Relaxed structures: Im-3m Na(100) on P63/mmc Ti2GaN(10-11)

7 cells of Na(100) on 3 of Ti2GaN(10-11), with [02-1] along [1-210]; the film is strained by +3.2% and −4.2% in the plane and +1.5% along its normal. The learned potential PET-MAD placed the film on the substrate, for up to three pairs of terminations. DFT then relaxed up to 6 Å on each side of the interface, with the rest of the substrate held and the rest of the film rigid, and the same atoms of each slab alone.

The interface (Ga30N30Na42Ti60), relaxed in r2SCAN+rVV10:
162
Lattice="-8.9791 0 0 -1.4965 -13.4946 0 0 0 38.4" pbc="T T F"
Ga -7.475 -6.011 7.228
Ga -4.482 -6.011 7.228
Ga -1.489 -6.011 7.228
Ti -8.974 -3.773 7.691
Ti -5.981 -3.773 7.691
Ti -2.988 -3.773 7.691
Ti -7.483 -10.403 8
Ti -4.49 -10.403 8
Ti -1.497 -10.403 8
N -7.481 -2.479 8.085
N -4.488 -2.479 8.085
N -1.495 -2.479 8.085
Ti -8.978 -8.031 8.351
Ti -5.985 -8.031 8.351
Ti -2.992 -8.031 8.351
Ti -8.978 -1.246 8.791
Ti -5.985 -1.246 8.791
Ti -2.992 -1.246 8.791
Ga -8.977 -12.435 9.089
Ga -5.984 -12.435 9.089
Ga -2.991 -12.435 9.089
N -7.482 -8.97 9.421
N -4.489 -8.97 9.421
N -1.496 -8.97 9.421
Ga -8.972 -5.586 9.681
Ga -5.979 -5.586 9.681
Ga -2.986 -5.586 9.681
Ti -7.482 -3.296 10.089
Ti -4.489 -3.296 10.089
Ti -1.496 -3.296 10.089
Ti -8.977 -9.934 10.472
Ti -5.984 -9.934 10.472
Ti -2.991 -9.934 10.472
N -8.977 -1.985 10.699
N -5.984 -1.985 10.699
N -2.991 -1.985 10.699
Ti -7.483 -7.538 10.893
Ti -4.49 -7.538 10.893
Ti -1.497 -7.538 10.893
Ti -7.48 -0.696 11.323
Ti -4.487 -0.696 11.323
Ti -1.494 -0.696 11.323
Ga -7.478 -11.914 11.651
Ga -4.485 -11.914 11.651
Ga -1.492 -11.914 11.651
N -8.979 -8.495 11.966
N -5.986 -8.495 11.966
N -2.993 -8.495 11.966
Ga -7.479 -5.083 12.146
Ga -4.486 -5.083 12.146
Ga -1.493 -5.083 12.146
Ti -8.979 -2.797 12.6
Ti -5.986 -2.797 12.6
Ti -2.993 -2.797 12.6
Ti -7.483 -9.461 13.024
Ti -4.49 -9.461 13.024
Ti -1.496 -9.461 13.024
N -7.483 -1.494 13.225
N -4.49 -1.494 13.225
N -1.496 -1.494 13.225
Ti -8.979 -7.021 13.427
Ti -5.986 -7.021 13.427
Ti -2.993 -7.021 13.427
Ti -8.979 -0.191 13.851
Ti -5.986 -0.191 13.851
Ti -2.993 -0.191 13.851
Ga -8.976 -11.411 14.265
Ga -5.98 -11.413 14.267
Ga -2.993 -11.409 14.261
N -7.481 -7.996 14.497
N -4.489 -7.997 14.498
N -1.498 -7.997 14.498
Ga -8.976 -4.576 14.727
Ga -5.981 -4.575 14.73
Ga -2.993 -4.575 14.727
Ti -7.485 -2.299 15.118
Ti -4.491 -2.297 15.117
Ti -1.498 -2.299 15.116
Ti -8.976 -8.952 15.578
Ti -5.984 -8.954 15.577
Ti -2.993 -8.956 15.577
N -8.983 -1 15.759
N -5.989 -1.002 15.761
N -2.995 -0.999 15.76
Ti -7.48 -6.529 15.95
Ti -4.485 -6.534 15.955
Ti -1.495 -6.533 15.953
Ti -8.985 -13.187 16.387
Ti -5.991 -13.192 16.396
Ti -2.999 -13.181 16.376
Ga -7.481 -10.909 16.773
Ga -4.499 -10.913 16.794
Ga -1.501 -10.904 16.765
N -8.976 -7.485 17.056
N -5.979 -7.495 17.055
N -2.992 -7.492 17.064
Ga -1.502 -4.049 17.239
Ga -7.488 -4.045 17.251
Ga -4.489 -4.039 17.253
Ti -8.996 -1.761 17.646
Ti -6.002 -1.771 17.643
Ti -2.988 -1.763 17.643
Ti -7.475 -8.395 18.159
Ti -4.489 -8.419 18.184
Ti -1.49 -8.406 18.165
N -7.504 -0.565 18.395
N -4.491 -0.584 18.402
N -1.505 -0.54 18.364
Ti -8.974 -6.038 18.482
Ti -5.964 -6.044 18.461
Ti -2.996 -6.04 18.493
Ti -7.491 -12.788 18.842
Ti -1.515 -12.752 18.825
Ti -4.5 -12.783 18.883
Ga -8.937 -10.497 19.157
Ga -6.048 -10.494 19.189
Ga -2.975 -10.48 19.16
N -4.487 -6.846 19.423
N -1.489 -6.819 19.424
N -7.463 -6.791 19.451
Na -1.489 -3.713 20.455
Na -4.559 -2.075 20.535
Na -7.79 -1.336 20.791
Na -7.196 -4.751 20.918
Na -8.95 -7.978 20.959
Na -2.956 -7.72 21.048
Na -5.979 -7.814 21.092
Na -4.5 -10.761 21.727
Na -1.319 -11.148 21.814
Na -7.197 -12.334 22.082
Na -1.937 -0.598 22.283
Na -4.038 -4.649 22.859
Na -9.615 -5.97 23.506
Na -7.457 -2.939 23.594
Na -8.123 -9.484 24.49
Na -3.117 -8.145 24.54
Na -4.723 -1.411 24.628
Na -9.939 -13.217 24.823
Na -6.427 -6.066 24.8
Na -1.541 -3.176 24.891
Na -4.607 -11.547 25.008
Na -7.307 -12.387 27.027
Na -1.963 -10.46 27.027
Na -5.597 -8.532 27.027
Na -9.231 -6.604 27.027
Na -3.887 -4.676 27.027
Na -7.521 -2.748 27.027
Na -2.176 -0.821 27.027
Na -9.978 -13.35 29.119
Na -4.633 -11.422 29.119
Na -8.268 -9.495 29.119
Na -2.923 -7.567 29.119
Na -6.557 -5.639 29.119
Na -1.213 -3.711 29.119
Na -4.847 -1.783 29.119
Na -7.3 -12.384 31.302
Na -1.955 -10.456 31.302
Na -5.59 -8.528 31.302
Na -9.224 -6.601 31.302
Na -3.879 -4.673 31.302
Na -7.514 -2.745 31.302
Na -2.169 -0.817 31.302

The strained slab of Im-3m Na(100) alone (Na42), relaxed in r2SCAN+rVV10:
42
Lattice="-8.9791 0 0 -1.4965 -13.4946 0 0 0 24" pbc="T T F"
Na -9.989 -13.364 6.68
Na -4.646 -11.43 6.668
Na -8.284 -9.503 6.678
Na -2.928 -7.57 6.667
Na -6.574 -5.658 6.678
Na -1.219 -3.723 6.681
Na -4.858 -1.801 6.676
Na -7.32 -12.403 8.862
Na -1.98 -10.476 8.856
Na -5.605 -8.55 8.856
Na -9.252 -6.616 8.867
Na -3.902 -4.694 8.866
Na -7.531 -2.761 8.871
Na -2.193 -0.832 8.865
Na -8.289 -9.508 10.947
Na -9.999 -13.363 10.955
Na -4.653 -11.434 10.956
Na -2.943 -7.588 10.96
Na -6.579 -5.667 10.952
Na -1.23 -3.725 10.956
Na -4.867 -1.799 10.957
Na -7.326 -12.406 13.058
Na -1.981 -10.478 13.058
Na -5.616 -8.55 13.058
Na -9.25 -6.622 13.058
Na -3.905 -4.694 13.058
Na -7.54 -2.767 13.058
Na -2.195 -0.839 13.058
Na -9.997 -13.368 15.15
Na -4.652 -11.441 15.15
Na -8.287 -9.513 15.15
Na -2.942 -7.585 15.15
Na -6.576 -5.657 15.15
Na -1.232 -3.73 15.15
Na -4.866 -1.802 15.15
Na -7.319 -12.402 17.333
Na -1.974 -10.475 17.333
Na -5.609 -8.547 17.333
Na -9.243 -6.619 17.333
Na -3.898 -4.691 17.333
Na -7.533 -2.763 17.333
Na -2.188 -0.836 17.333

The interface (Ga30N30Na42Ti60), relaxed in r2SCAN+rVV10:
162
Lattice="-8.9791 0 0 -1.4965 -13.4946 0 0 0 38.4" pbc="T T F"
N -7.48 -9.09 7.187
N -4.487 -9.09 7.187
N -1.494 -9.09 7.187
Ga -8.971 -5.486 7.381
Ga -5.978 -5.486 7.381
Ga -2.985 -5.486 7.381
Ti -7.476 -3.247 7.769
Ti -4.483 -3.247 7.769
Ti -1.49 -3.247 7.769
Ti -8.976 -9.9 7.97
Ti -5.983 -9.9 7.97
Ti -2.99 -9.9 7.97
N -8.977 -1.96 8.164
N -5.984 -1.96 8.164
N -2.991 -1.96 8.164
Ti -7.481 -7.567 8.372
Ti -4.488 -7.567 8.372
Ti -1.495 -7.567 8.372
Ti -7.48 -0.736 8.876
Ti -4.487 -0.736 8.876
Ti -1.494 -0.736 8.876
Ga -7.475 -11.935 9.234
Ga -4.482 -11.935 9.234
Ga -1.489 -11.935 9.234
N -8.979 -8.502 9.474
N -5.986 -8.502 9.474
N -2.993 -8.502 9.474
Ga -7.476 -5.077 9.781
Ga -4.483 -5.077 9.781
Ga -1.49 -5.077 9.781
Ti -8.977 -2.793 10.167
Ti -5.984 -2.793 10.167
Ti -2.991 -2.793 10.167
Ti -7.482 -9.45 10.587
Ti -4.489 -9.45 10.587
Ti -1.496 -9.45 10.587
N -7.481 -1.478 10.781
N -4.487 -1.478 10.781
N -1.494 -1.478 10.781
Ti -8.979 -7.037 10.959
Ti -5.986 -7.037 10.959
Ti -2.993 -7.037 10.959
Ti -8.977 -0.193 11.411
Ti -5.984 -0.193 11.411
Ti -2.991 -0.193 11.411
Ga -8.976 -11.418 11.757
Ga -5.983 -11.418 11.757
Ga -2.99 -11.418 11.757
N -7.483 -7.994 12.037
N -4.49 -7.994 12.037
N -1.497 -7.994 12.037
Ga -8.975 -4.583 12.23
Ga -5.982 -4.583 12.23
Ga -2.989 -4.583 12.23
Ti -7.483 -2.299 12.679
Ti -4.489 -2.299 12.679
Ti -1.496 -2.299 12.679
Ti -8.979 -8.963 13.103
Ti -5.986 -8.963 13.103
Ti -2.993 -8.963 13.103
N -8.979 -0.996 13.305
N -5.986 -0.996 13.305
N -2.993 -0.996 13.305
Ti -7.483 -6.523 13.506
Ti -4.489 -6.523 13.506
Ti -1.496 -6.523 13.506
Ti -8.98 -13.184 13.938
Ti -5.987 -13.184 13.935
Ti -2.993 -13.183 13.935
Ga -7.477 -10.906 14.363
Ga -4.492 -10.9 14.36
Ga -1.498 -10.905 14.362
N -8.979 -7.487 14.564
N -5.985 -7.484 14.569
N -2.996 -7.486 14.568
Ga -7.476 -4.079 14.814
Ga -4.493 -4.078 14.817
Ga -1.499 -4.081 14.804
Ti -8.981 -1.796 15.203
Ti -5.987 -1.795 15.202
Ti -2.991 -1.794 15.2
Ti -7.479 -8.447 15.649
Ti -1.498 -8.449 15.645
Ti -4.492 -8.444 15.659
N -7.486 -0.503 15.847
N -4.49 -0.498 15.84
N -1.499 -0.498 15.845
Ti -8.981 -6.038 16.052
Ti -5.984 -6.04 16.065
Ti -2.996 -6.04 16.063
Ti -7.484 -12.693 16.478
Ti -4.493 -12.682 16.462
Ti -1.499 -12.687 16.473
Ga -8.972 -10.411 16.847
Ga -5.99 -10.392 16.893
Ga -2.999 -10.399 16.857
N -7.477 -6.998 17.12
N -4.489 -6.991 17.142
N -1.501 -6.985 17.121
Ga -8.994 -3.566 17.318
Ga -2.98 -3.56 17.324
Ga -5.998 -3.55 17.355
Ti -7.492 -1.278 17.734
Ti -4.483 -1.274 17.718
Ti -1.503 -1.266 17.738
Ti -8.982 -7.944 18.137
Ti -5.988 -7.914 18.228
Ti -2.985 -7.943 18.181
N -2.999 -0.058 18.449
Ti -7.493 -5.514 18.499
Ti -4.486 -5.476 18.512
Ti -1.489 -5.521 18.544
N -5.981 -0.093 18.477
N -0.014 -0.073 18.485
Ti -8.984 -12.301 18.937
Ti -3.009 -12.272 18.926
Ti -5.994 -12.286 18.952
Ga -1.448 -10.009 19.209
Ga -7.509 -10.006 19.253
Ga -4.475 -10.011 19.262
Na -8.723 -3.301 20.403
Na -3.029 -3.015 20.455
Na -5.914 -1.331 20.743
Na -8.898 -7.466 21.08
Na -3.182 -6.894 21.117
Na -6.151 -5.273 21.42
Na -0.222 -0.24 21.467
Na -5.909 -8.733 21.614
Na -2.593 -10.2 21.945
Na -8.154 -11.366 22.035
Na -4.861 -12.722 22.124
Na -1.152 -4.944 23.065
Na -4.414 -3.549 23.564
Na -7.687 -2.371 23.664
Na -9.044 -8.654 24.614
Na -1.911 -1.816 24.611
Na -3.648 -6.975 24.679
Na -7.147 -5.526 24.725
Na -5.468 -0.243 24.814
Na -1.664 -12.209 24.873
Na -5.35 -10.324 24.868
Na -4.374 -13.266 27.067
Na -8.008 -11.338 27.067
Na -2.663 -9.411 27.067
Na -6.298 -7.483 27.067
Na -0.953 -5.555 27.067
Na -4.587 -3.627 27.067
Na -8.222 -1.699 27.067
Na -1.7 -12.301 29.159
Na -5.334 -10.373 29.159
Na -8.968 -8.445 29.159
Na -3.624 -6.518 29.159
Na -7.258 -4.59 29.159
Na -1.913 -2.662 29.159
Na -5.548 -0.734 29.159
Na -4.366 -13.263 31.342
Na -8.001 -11.335 31.342
Na -2.656 -9.407 31.342
Na -6.29 -7.479 31.342
Na -0.946 -5.551 31.342
Na -4.58 -3.624 31.342
Na -8.215 -1.696 31.342
